Relaxed structures from a DFT study of these cases, among others:
- the reaction AlH2* + F* + H2(g) → AlH3* + HF(g) at the added Al atom (originally bonded to 5 F) on α-AlF3(01-12) with one added AlF3 unit
- the reaction AlH3* → AlH3(g) at the added Al atom (originally bonded to 5 F) on α-AlF3(01-12) with one added AlF3 unit
- the reaction Al* + 3 F* → AlF3(g) at the added Al atom (originally bonded to 5 F) on α-AlF3(01-12) with one added AlF3 unit
- the reaction Al* + 3 F* + 3 H2(g) → AlH3(g) + 3 HF(g) at the added Al atom (originally bonded to 5 F) on α-AlF3(01-12) with one added AlF3 unit
- the etch reaction AlF3(s) + 3 H2(g) → AlH3(g) + 3 HF(g) of bulk AlF3 (R-3c)
- gaseous AlH3
- the reaction AlH2* + F* + SiH4(g) → AlH3* + SiH3F(g) at the added Al atom (originally bonded to 5 F) on α-AlF3(01-12) with one added AlF3 unit
- the reaction Al* + 3 F* + 3 SiH4(g) → AlH3(g) + 3 SiH3F(g) at the added Al atom (originally bonded to 5 F) on α-AlF3(01-12) with one added AlF3 unit

They can include metastable forms and reference structures, such as a clean host or a free molecule. Learned potentials proposed many of the starting structures, and made any amorphous part.

A slab (Al49F144H3), relaxed in r2SCAN+rVV10 with the first 56 atoms held:
196
Lattice="13.872 0 0 0.5614 13.8607 0 0 0 32.5" pbc="T T F"
F 6.68 0.451 6
F 13.616 0.451 6.001
F 3.353 3.916 6
F 10.285 3.914 6.001
F 6.958 7.379 6.001
F 13.898 7.383 6
F 3.633 10.847 6
F 10.57 10.849 6.001
F 1.965 0.369 7.363
F 8.901 0.369 7.363
F 3.991 1.794 7.396
F 10.927 1.794 7.397
F 5.574 3.834 7.363
F 12.509 3.834 7.362
F 0.663 5.26 7.395
F 7.6 5.259 7.396
F 2.246 7.3 7.363
F 9.181 7.299 7.362
F 4.272 8.725 7.396
F 11.207 8.725 7.395
F 5.854 10.765 7.363
F 12.791 10.765 7.363
F 0.944 12.19 7.396
F 7.88 12.19 7.396
Al 0.153 0.141 7.579
Al 7.089 0.141 7.579
Al 3.762 3.606 7.579
Al 10.697 3.606 7.58
Al 0.434 7.072 7.579
Al 7.37 7.071 7.579
Al 4.042 10.536 7.579
Al 10.978 10.537 7.579
Al 3.605 0.18 7.966
Al 10.541 0.18 7.967
Al 0.277 3.646 7.966
Al 7.214 3.645 7.967
Al 3.886 7.111 7.966
Al 10.822 7.111 7.965
Al 0.559 10.576 7.966
Al 7.494 10.576 7.966
F 6.93 1.913 8.076
F 13.866 1.913 8.076
F 2.002 3.298 8.083
F 8.938 3.297 8.086
F 3.603 5.378 8.076
F 10.539 5.378 8.075
F 5.611 6.763 8.085
F 12.546 6.763 8.082
F 7.211 8.843 8.075
F 14.147 8.843 8.077
F 2.283 10.227 8.084
F 9.219 10.228 8.083
F 3.883 12.308 8.076
F 10.819 12.308 8.077
F 5.891 13.693 8.084
F 12.827 13.693 8.084
F 11.08 3.339 9.42
F 0.81 6.808 9.425
F 7.75 6.807 9.423
F 4.419 10.263 9.42
F 11.356 10.271 9.424
F 1.093 13.732 9.422
F 8.033 13.729 9.42
F 4.121 3.356 9.459
F 3.279 0.611 9.605
F 10.23 0.603 9.616
F 6.906 4.069 9.615
F 13.856 4.072 9.617
F 3.576 7.521 9.62
F 10.51 7.537 9.614
F 7.18 10.999 9.615
F 14.117 11.001 9.616
F 4.552 12.403 10.849
F 5.457 0.585 10.866
F 12.396 0.6 10.884
F 0.671 2.014 10.88
F 7.616 2.008 10.872
F 2.138 4.061 10.942
F 9.073 4.066 10.864
F 4.277 5.475 10.937
F 11.214 5.485 10.881
F 5.738 7.527 10.875
F 12.672 7.535 10.879
F 7.883 8.948 10.883
F 0.945 8.95 10.884
F 2.408 10.995 10.883
F 9.345 10.996 10.878
F 11.493 12.413 10.883
Al 0.275 0.278 11.135
Al 7.213 0.276 11.133
Al 10.819 3.744 11.137
Al 0.552 7.209 11.144
Al 7.487 7.204 11.141
Al 4.16 10.668 11.136
Al 11.097 10.674 11.14
Al 3.891 3.734 11.22
Al 3.741 0.269 11.315
Al 7.362 3.741 11.348
Al 7.632 10.675 11.349
Al 10.68 0.282 11.351
Al 0.418 3.748 11.357
Al 4.025 7.207 11.36
Al 10.96 7.213 11.351
Al 0.694 10.676 11.351
F 3.5 2.012 11.625
F 10.429 2.044 11.613
F 5.623 3.394 11.609
F 12.533 3.419 11.598
F 7.109 5.505 11.615
F 14.031 5.513 11.615
F 2.267 6.895 11.617
F 9.207 6.89 11.611
F 3.772 8.978 11.611
F 10.709 8.977 11.614
F 5.877 10.356 11.614
F 12.813 10.356 11.615
F 7.383 12.439 11.612
F 14.317 12.441 11.615
F 2.553 13.805 11.606
F 9.489 13.813 11.615
F 6.891 0.736 12.871
F 13.864 0.744 12.878
F 10.518 4.208 12.875
F 7.183 7.678 12.875
F 14.113 7.68 12.88
F 10.79 11.14 12.879
F 3.858 11.152 12.879
F 3.636 4.137 12.968
F 4.682 13.775 13.031
F 11.078 0.008 13.068
F 0.763 3.468 13.074
F 7.799 3.46 13.051
F 11.348 6.946 13.071
F 4.425 6.975 13.072
F 1.083 10.404 13.073
F 8.022 10.413 13.071
F 4.264 2.05 14.282
F 5.78 4.098 14.32
F 9.063 0.642 14.397
F 11.204 2.144 14.407
F 12.656 4.102 14.441
F 0.931 5.617 14.422
F 7.896 5.62 14.397
F 2.394 7.589 14.412
F 9.334 7.585 14.421
F 4.557 9.088 14.419
F 11.479 9.082 14.415
F 12.941 11.034 14.435
F 6.006 11.059 14.409
F 1.217 12.541 14.386
F 8.164 12.548 14.417
Al 0.36 0.41 14.529
Al 7.326 0.424 14.516
F 2.129 0.604 14.523
Al 10.916 3.885 14.528
Al 0.658 7.352 14.528
Al 7.592 7.35 14.524
Al 4.271 10.813 14.525
Al 11.196 10.816 14.528
Al 4.051 3.827 14.71
Al 3.915 0.372 14.791
Al 10.817 0.404 14.908
Al 0.559 3.864 14.911
Al 7.489 3.874 14.886
Al 4.161 7.322 14.911
Al 11.097 7.333 14.914
Al 0.836 10.796 14.91
Al 7.772 10.798 14.91
F 2.318 3.509 15.044
F 5.683 0.078 15.082
F 12.612 0.075 15.099
F 0.232 2.045 15.133
F 7.184 2.061 15.114
F 9.293 3.558 15.101
F 10.785 5.536 15.124
F 3.845 5.558 15.093
F 5.972 7.028 15.106
F 12.898 7.038 15.1
F 0.531 9.004 15.141
F 7.458 9.004 15.123
F 2.645 10.513 15.097
F 9.569 10.494 15.105
F 11.065 12.464 15.127
F 4.154 12.479 15.171
H 4.441 3.441 16.311
F 10.522 0.823 16.487
F 3.71 0.909 16.469
F 0.273 4.264 16.5
F 7.196 4.291 16.469
F 10.806 7.749 16.497
F 3.872 7.77 16.487
F 7.462 11.227 16.487
F 0.578 11.252 16.488
Al 4.412 2.251 17.518
H 5.888 1.771 17.761
H 3.287 2.636 18.539

A slab (Al49F144H3), relaxed in r2SCAN+rVV10 with the first 56 atoms held:
196
Lattice="13.872 0 0 0.5614 13.8607 0 0 0 32.5" pbc="T T F"
F 6.68 0.451 6
F 13.616 0.451 6.001
F 3.353 3.916 6
F 10.285 3.914 6.001
F 6.958 7.379 6.001
F 13.898 7.383 6
F 3.633 10.847 6
F 10.57 10.849 6.001
F 1.965 0.369 7.363
F 8.901 0.369 7.363
F 3.991 1.794 7.396
F 10.927 1.794 7.397
F 5.574 3.834 7.363
F 12.509 3.834 7.362
F 0.663 5.26 7.395
F 7.6 5.259 7.396
F 2.246 7.3 7.363
F 9.181 7.299 7.362
F 4.272 8.725 7.396
F 11.207 8.725 7.395
F 5.854 10.765 7.363
F 12.791 10.765 7.363
F 0.944 12.19 7.396
F 7.88 12.19 7.396
Al 0.153 0.141 7.579
Al 7.089 0.141 7.579
Al 3.762 3.606 7.579
Al 10.697 3.606 7.58
Al 0.434 7.072 7.579
Al 7.37 7.071 7.579
Al 4.042 10.536 7.579
Al 10.978 10.537 7.579
Al 3.605 0.18 7.966
Al 10.541 0.18 7.967
Al 0.277 3.646 7.966
Al 7.214 3.645 7.967
Al 3.886 7.111 7.966
Al 10.822 7.111 7.965
Al 0.559 10.576 7.966
Al 7.494 10.576 7.966
F 6.93 1.913 8.076
F 13.866 1.913 8.076
F 2.002 3.298 8.083
F 8.938 3.297 8.086
F 3.603 5.378 8.076
F 10.539 5.378 8.075
F 5.611 6.763 8.085
F 12.546 6.763 8.082
F 7.211 8.843 8.075
F 14.147 8.843 8.077
F 2.283 10.227 8.084
F 9.219 10.228 8.083
F 3.883 12.308 8.076
F 10.819 12.308 8.077
F 5.891 13.693 8.084
F 12.827 13.693 8.084
F 11.035 3.353 9.426
F 0.812 6.843 9.407
F 7.741 6.806 9.428
F 4.416 10.25 9.42
F 11.349 10.275 9.43
F 8.043 13.734 9.424
F 4.091 3.348 9.457
F 1.081 13.779 9.457
F 3.296 0.617 9.604
F 10.25 0.602 9.624
F 13.888 4.022 9.61
F 6.956 4.063 9.626
F 3.564 7.528 9.614
F 10.499 7.537 9.612
F 7.182 10.992 9.619
F 14.118 10.953 9.624
F 5.479 0.589 10.849
F 4.564 12.382 10.831
F 12.407 0.611 10.934
F 7.656 2.008 10.909
F 4.266 5.464 10.878
F 11.201 5.492 10.897
F 5.722 7.516 10.874
F 12.654 7.587 10.889
F 7.868 8.941 10.902
F 2.404 10.966 10.892
F 9.338 10.998 10.894
F 11.502 12.413 10.894
F 9.077 4.091 10.986
F 0.946 8.933 10.962
Al 7.225 0.274 11.144
F 0.688 2.02 11.081
F 2.124 4.053 11.082
Al 0.532 7.211 11.131
Al 7.469 7.197 11.146
Al 4.155 10.653 11.136
Al 11.093 10.679 11.15
Al 0.285 0.253 11.218
Al 3.908 3.722 11.214
Al 10.814 3.741 11.157
Al 3.762 0.253 11.306
Al 0.373 3.772 11.348
Al 4.007 7.186 11.346
Al 10.941 7.226 11.347
Al 10.691 0.284 11.369
Al 7.361 3.734 11.385
F 13.944 5.539 11.443
Al 0.689 10.662 11.378
Al 7.624 10.672 11.36
F 12.51 3.366 11.501
F 3.514 2.002 11.637
F 10.405 2.045 11.633
F 5.639 3.35 11.556
F 7.082 5.499 11.627
F 2.248 6.86 11.596
F 9.188 6.889 11.612
F 3.768 8.955 11.615
F 10.677 8.986 11.617
F 5.87 10.347 11.619
F 12.802 10.336 11.632
F 7.381 12.437 11.621
F 14.306 12.398 11.584
F 2.585 13.763 11.582
F 9.497 13.798 11.621
F 6.902 0.734 12.891
F 3.848 4.192 12.94
F 10.702 4.201 12.943
F 14.096 7.495 12.927
F 7.139 7.65 12.888
F 3.844 11.126 12.88
F 10.789 11.152 12.892
F 13.878 0.503 12.966
F 4.794 13.734 12.989
F 11.072 0.005 13.09
F 7.703 3.486 13.128
F 0.37 3.907 13.111
F 4.394 6.923 13.063
F 11.32 6.966 13.066
F 1.068 10.41 13.114
F 7.998 10.399 13.088
F 2.195 0.636 14.192
F 4.356 2.039 14.244
F 9.065 0.62 14.424
F 11.244 2.162 14.394
F 2.337 7.478 14.353
F 9.278 7.595 14.376
F 4.499 9.04 14.406
F 11.45 9.094 14.415
F 5.977 11.005 14.449
F 8.131 12.53 14.428
Al 7.323 0.408 14.538
F 2.227 3.413 14.466
F 7.85 5.606 14.502
Al 7.538 7.337 14.541
Al 4.238 10.779 14.528
Al 11.187 10.833 14.544
F 12.937 11.028 14.474
Al 10.929 3.878 14.632
F 5.739 4.058 14.637
Al 0.61 7.315 14.604
F 1.282 12.498 14.565
Al 0.454 0.386 14.715
Al 3.907 0.36 14.722
F 13.928 2.12 14.698
Al 3.985 3.761 14.698
Al 10.856 0.409 14.919
Al 0.542 3.793 14.901
Al 4.101 7.266 14.888
Al 11.022 7.36 14.89
Al 7.753 10.78 14.928
Al 7.492 3.845 15.006
F 0.869 5.581 15.012
Al 0.828 10.782 14.975
F 5.671 0.078 15.128
F 9.301 3.52 15.119
F 12.63 4.119 15.148
F 3.749 5.487 15.108
F 10.7 5.566 15.09
F 5.906 7.004 15.111
F 12.818 7.043 15.104
F 9.554 10.497 15.111
F 4.123 12.466 15.122
F 12.623 0.068 15.155
F 7.202 2.027 15.194
F 0.526 8.962 15.158
F 7.425 8.981 15.157
F 2.637 10.46 15.151
F 11.063 12.47 15.163
H 3.519 0.879 16.265
H 3.631 3.198 16.311
F 1.133 0.778 16.375
F 10.535 0.884 16.483
F 3.757 7.707 16.457
F 10.722 7.758 16.478
F 7.461 11.21 16.509
F 1.084 3.368 16.567
F 7.344 4.232 16.616
F 0.518 11.102 16.576
Al 2.373 2.05 16.931
H 2.52 1.983 18.477

A slab (Al49F144H3), relaxed in r2SCAN+rVV10 with the first 56 atoms held:
196
Lattice="13.872 0 0 0.5614 13.8607 0 0 0 32.5" pbc="T T F"
F 6.68 0.451 6
F 13.616 0.451 6.001
F 3.353 3.916 6
F 10.285 3.914 6.001
F 6.958 7.379 6.001
F 13.898 7.383 6
F 3.633 10.847 6
F 10.57 10.849 6.001
F 1.965 0.369 7.363
F 8.901 0.369 7.363
F 3.991 1.794 7.396
F 10.927 1.794 7.397
F 5.574 3.834 7.363
F 12.509 3.834 7.362
F 0.663 5.26 7.395
F 7.6 5.259 7.396
F 2.246 7.3 7.363
F 9.181 7.299 7.362
F 4.272 8.725 7.396
F 11.207 8.725 7.395
F 5.854 10.765 7.363
F 12.791 10.765 7.363
F 0.944 12.19 7.396
F 7.88 12.19 7.396
Al 0.153 0.141 7.579
Al 7.089 0.141 7.579
Al 3.762 3.606 7.579
Al 10.697 3.606 7.58
Al 0.434 7.072 7.579
Al 7.37 7.071 7.579
Al 4.042 10.536 7.579
Al 10.978 10.537 7.579
Al 3.605 0.18 7.966
Al 10.541 0.18 7.967
Al 0.277 3.646 7.966
Al 7.214 3.645 7.967
Al 3.886 7.111 7.966
Al 10.822 7.111 7.965
Al 0.559 10.576 7.966
Al 7.494 10.576 7.966
F 6.93 1.913 8.076
F 13.866 1.913 8.076
F 2.002 3.298 8.083
F 8.938 3.297 8.086
F 3.603 5.378 8.076
F 10.539 5.378 8.075
F 5.611 6.763 8.085
F 12.546 6.763 8.082
F 7.211 8.843 8.075
F 14.147 8.843 8.077
F 2.283 10.227 8.084
F 9.219 10.228 8.083
F 3.883 12.308 8.076
F 10.819 12.308 8.077
F 5.891 13.693 8.084
F 12.827 13.693 8.084
F 11.037 3.352 9.427
F 0.811 6.842 9.408
F 7.742 6.806 9.428
F 4.416 10.252 9.42
F 11.348 10.274 9.43
F 8.041 13.736 9.425
F 4.093 3.346 9.454
F 1.082 13.779 9.457
F 3.294 0.619 9.604
F 10.248 0.602 9.623
F 13.893 4.014 9.615
F 6.957 4.064 9.625
F 3.563 7.532 9.612
F 10.499 7.537 9.612
F 7.182 10.992 9.619
F 14.118 10.95 9.624
F 5.477 0.591 10.848
F 4.563 12.385 10.833
F 12.405 0.61 10.93
F 7.655 2.009 10.911
F 4.267 5.466 10.87
F 11.202 5.491 10.895
F 5.724 7.518 10.87
F 12.655 7.585 10.889
F 7.868 8.942 10.904
F 2.403 10.965 10.892
F 9.337 10.998 10.896
F 11.5 12.412 10.891
F 9.078 4.091 10.985
F 0.946 8.931 10.963
Al 7.223 0.274 11.145
F 0.688 2.018 11.089
F 2.127 4.052 11.084
Al 0.533 7.209 11.132
Al 7.469 7.198 11.146
Al 4.155 10.655 11.136
Al 11.092 10.678 11.149
Al 0.282 0.251 11.216
Al 3.91 3.724 11.207
Al 10.816 3.741 11.158
Al 3.76 0.255 11.307
Al 4.008 7.188 11.342
Al 10.942 7.225 11.346
Al 10.689 0.284 11.367
Al 7.362 3.735 11.385
Al 0.375 3.771 11.359
F 13.945 5.537 11.445
Al 0.687 10.659 11.379
Al 7.624 10.674 11.36
F 12.511 3.367 11.508
F 3.515 2.006 11.638
F 10.405 2.044 11.632
F 5.64 3.349 11.553
F 7.081 5.5 11.626
F 2.25 6.859 11.594
F 9.188 6.888 11.611
F 3.768 8.957 11.614
F 10.677 8.985 11.616
F 5.87 10.348 11.62
F 12.801 10.335 11.631
F 7.379 12.438 11.621
F 14.305 12.396 11.579
F 2.583 13.764 11.583
F 9.495 13.799 11.621
F 6.895 0.734 12.892
F 3.858 4.203 12.932
F 10.699 4.203 12.942
F 14.097 7.491 12.927
F 7.141 7.65 12.888
F 3.844 11.131 12.879
F 10.79 11.152 12.892
F 13.869 0.492 12.964
F 4.789 13.745 12.993
F 11.068 0.002 13.086
F 7.701 3.487 13.13
F 0.381 3.906 13.123
F 4.4 6.927 13.056
F 11.32 6.963 13.065
F 1.062 10.406 13.115
F 7.995 10.403 13.091
F 2.185 0.635 14.196
F 4.345 2.048 14.266
F 2.34 7.482 14.342
F 9.057 0.622 14.416
F 11.241 2.159 14.386
F 9.279 7.595 14.378
F 4.505 9.045 14.395
F 11.447 9.092 14.408
F 8.124 12.534 14.439
Al 7.316 0.411 14.539
F 2.243 3.418 14.466
F 7.851 5.606 14.506
Al 7.539 7.338 14.541
Al 4.238 10.783 14.526
Al 11.184 10.831 14.546
F 5.976 11.011 14.454
F 12.934 11.023 14.492
Al 10.935 3.876 14.63
F 5.743 4.061 14.647
Al 0.614 7.306 14.604
F 1.276 12.49 14.566
Al 0.439 0.376 14.711
Al 3.896 0.363 14.726
F 13.924 2.11 14.689
Al 3.995 3.784 14.682
Al 10.846 0.409 14.913
Al 0.558 3.775 14.928
Al 4.103 7.277 14.879
Al 11.025 7.358 14.888
Al 7.751 10.781 14.932
Al 7.499 3.845 15.009
F 0.878 5.58 15.024
Al 0.829 10.773 14.979
F 5.66 0.087 15.133
F 9.305 3.519 15.117
F 12.631 4.113 15.148
F 3.756 5.501 15.096
F 10.701 5.565 15.091
F 5.907 7.009 15.109
F 12.819 7.039 15.1
F 2.639 10.455 15.147
F 9.551 10.495 15.113
F 4.118 12.468 15.123
F 12.61 0.059 15.151
F 7.201 2.029 15.195
F 0.529 8.954 15.159
F 7.424 8.983 15.155
F 11.052 12.47 15.159
H 3.482 0.864 16.275
F 1.096 0.758 16.376
F 3.637 3.235 16.382
F 3.753 7.723 16.446
F 10.516 0.892 16.474
H 1.079 3.329 16.507
F 10.73 7.765 16.476
F 7.46 11.206 16.514
F 7.353 4.225 16.62
F 0.538 11.087 16.584
Al 2.332 2.031 16.936
H 2.369 1.987 18.489

A slab (Al49F144H3), relaxed in r2SCAN+rVV10 with the first 56 atoms held:
196
Lattice="13.872 0 0 0.5614 13.8607 0 0 0 32.5" pbc="T T F"
F 6.68 0.451 6
F 13.616 0.451 6.001
F 3.353 3.916 6
F 10.285 3.914 6.001
F 6.958 7.379 6.001
F 13.898 7.383 6
F 3.633 10.847 6
F 10.57 10.849 6.001
F 1.965 0.369 7.363
F 8.901 0.369 7.363
F 3.991 1.794 7.396
F 10.927 1.794 7.397
F 5.574 3.834 7.363
F 12.509 3.834 7.362
F 0.663 5.26 7.395
F 7.6 5.259 7.396
F 2.246 7.3 7.363
F 9.181 7.299 7.362
F 4.272 8.725 7.396
F 11.207 8.725 7.395
F 5.854 10.765 7.363
F 12.791 10.765 7.363
F 0.944 12.19 7.396
F 7.88 12.19 7.396
Al 0.153 0.141 7.579
Al 7.089 0.141 7.579
Al 3.762 3.606 7.579
Al 10.697 3.606 7.58
Al 0.434 7.072 7.579
Al 7.37 7.071 7.579
Al 4.042 10.536 7.579
Al 10.978 10.537 7.579
Al 3.605 0.18 7.966
Al 10.541 0.18 7.967
Al 0.277 3.646 7.966
Al 7.214 3.645 7.967
Al 3.886 7.111 7.966
Al 10.822 7.111 7.965
Al 0.559 10.576 7.966
Al 7.494 10.576 7.966
F 6.93 1.913 8.076
F 13.866 1.913 8.076
F 2.002 3.298 8.083
F 8.938 3.297 8.086
F 3.603 5.378 8.076
F 10.539 5.378 8.075
F 5.611 6.763 8.085
F 12.546 6.763 8.082
F 7.211 8.843 8.075
F 14.147 8.843 8.077
F 2.283 10.227 8.084
F 9.219 10.228 8.083
F 3.883 12.308 8.076
F 10.819 12.308 8.077
F 5.891 13.693 8.084
F 12.827 13.693 8.084
F 0.811 6.808 9.424
F 7.748 6.807 9.432
F 4.418 10.269 9.418
F 11.35 10.27 9.422
F 1.089 13.732 9.419
F 8.026 13.721 9.419
F 4.131 3.368 9.471
F 11.082 3.359 9.45
F 3.291 0.601 9.614
F 10.218 0.604 9.613
F 6.886 4.113 9.588
F 13.855 4.082 9.613
F 3.579 7.513 9.62
F 10.505 7.519 9.617
F 7.179 10.989 9.619
F 14.108 10.997 9.614
F 7.619 2.011 10.814
F 5.459 0.594 10.874
F 12.385 0.596 10.869
F 0.677 2.017 10.867
F 2.152 4.077 10.933
F 9.089 4.078 10.852
F 11.218 5.481 10.948
F 5.744 7.521 10.884
F 12.669 7.532 10.867
F 0.935 8.949 10.895
F 7.87 8.94 10.928
F 2.396 10.998 10.872
F 9.331 10.995 10.879
F 4.55 12.408 10.865
F 11.478 12.413 10.873
F 4.288 5.477 10.964
Al 0.268 0.28 11.132
Al 7.203 0.279 11.13
Al 0.548 7.207 11.141
Al 4.15 10.677 11.133
Al 11.086 10.678 11.136
Al 10.833 3.741 11.206
Al 7.487 7.197 11.152
Al 10.672 0.281 11.346
Al 0.433 3.749 11.333
Al 3.898 3.737 11.253
Al 7.37 3.74 11.255
Al 3.739 0.273 11.352
Al 4.021 7.213 11.36
Al 10.959 7.219 11.352
Al 0.685 10.68 11.352
Al 7.619 10.681 11.359
F 3.496 2.021 11.624
F 10.421 2.036 11.616
F 5.653 3.39 11.604
F 12.559 3.408 11.615
F 7.127 5.484 11.624
F 14.036 5.509 11.617
F 2.262 6.898 11.617
F 9.204 6.889 11.618
F 3.764 8.982 11.589
F 10.697 8.982 11.6
F 5.868 10.36 11.615
F 12.801 10.359 11.612
F 7.376 12.448 11.624
F 14.306 12.443 11.61
F 2.542 13.809 11.606
F 9.474 13.822 11.612
F 6.905 0.799 12.873
F 13.811 0.754 12.86
F 7.893 3.435 12.943
F 7.167 7.581 12.919
F 14.08 7.654 12.882
F 3.835 11.138 12.867
F 10.772 11.145 12.873
F 0.856 3.484 13.043
F 3.673 4.12 13.004
F 10.535 4.142 12.973
F 4.43 7.023 13.067
F 11.35 7 13.069
F 1.063 10.403 13.072
F 8.008 10.407 13.078
F 4.704 13.818 13.056
F 11.597 13.844 13.066
F 4.266 2.094 14.316
F 11.167 2.117 14.337
F 5.881 4.182 14.259
F 12.729 4.151 14.31
F 2.09 0.647 14.36
F 2.355 7.632 14.353
F 9.281 7.554 14.388
F 4.532 9.107 14.437
F 11.444 9.101 14.433
F 5.995 11.049 14.408
F 12.92 11.049 14.419
F 1.2 12.547 14.381
F 8.128 12.568 14.377
Al 0.361 0.418 14.504
Al 7.28 0.438 14.525
F 9.012 0.673 14.451
Al 0.628 7.39 14.535
Al 4.245 10.838 14.521
Al 11.178 10.84 14.526
Al 7.537 3.813 14.607
F 0.923 5.643 14.57
Al 7.55 7.377 14.588
Al 10.99 3.852 14.714
Al 4.081 3.835 14.82
Al 0.58 3.851 14.815
F 7.833 5.587 14.791
Al 3.86 0.436 14.892
Al 10.81 0.418 14.903
Al 4.107 7.352 14.896
Al 11.062 7.35 14.895
Al 0.819 10.819 14.912
Al 7.751 10.831 14.908
F 3.81 5.607 15.007
F 10.753 5.581 15.046
F 5.684 0.137 15.135
F 12.609 0.099 15.09
F 0.21 2.077 15.094
F 7.162 2.154 15.135
F 2.298 3.569 15.131
F 9.202 3.588 15.147
F 5.927 7.074 15.149
F 12.87 7.062 15.121
F 2.614 10.515 15.094
F 9.548 10.524 15.099
F 4.131 12.478 15.113
F 11.048 12.483 15.133
F 0.495 9.026 15.151
F 7.454 9.026 15.159
F 4.7 3.609 16.358
F 11.484 3.585 16.415
H 0.178 4.168 16.411
F 3.487 0.782 16.469
F 10.517 0.841 16.485
F 10.726 7.745 16.477
F 3.768 7.773 16.472
F 0.53 11.26 16.487
F 7.468 11.272 16.484
Al 12.861 3.691 17.572
H 13.246 2.238 18.017
H 12.645 4.993 18.422
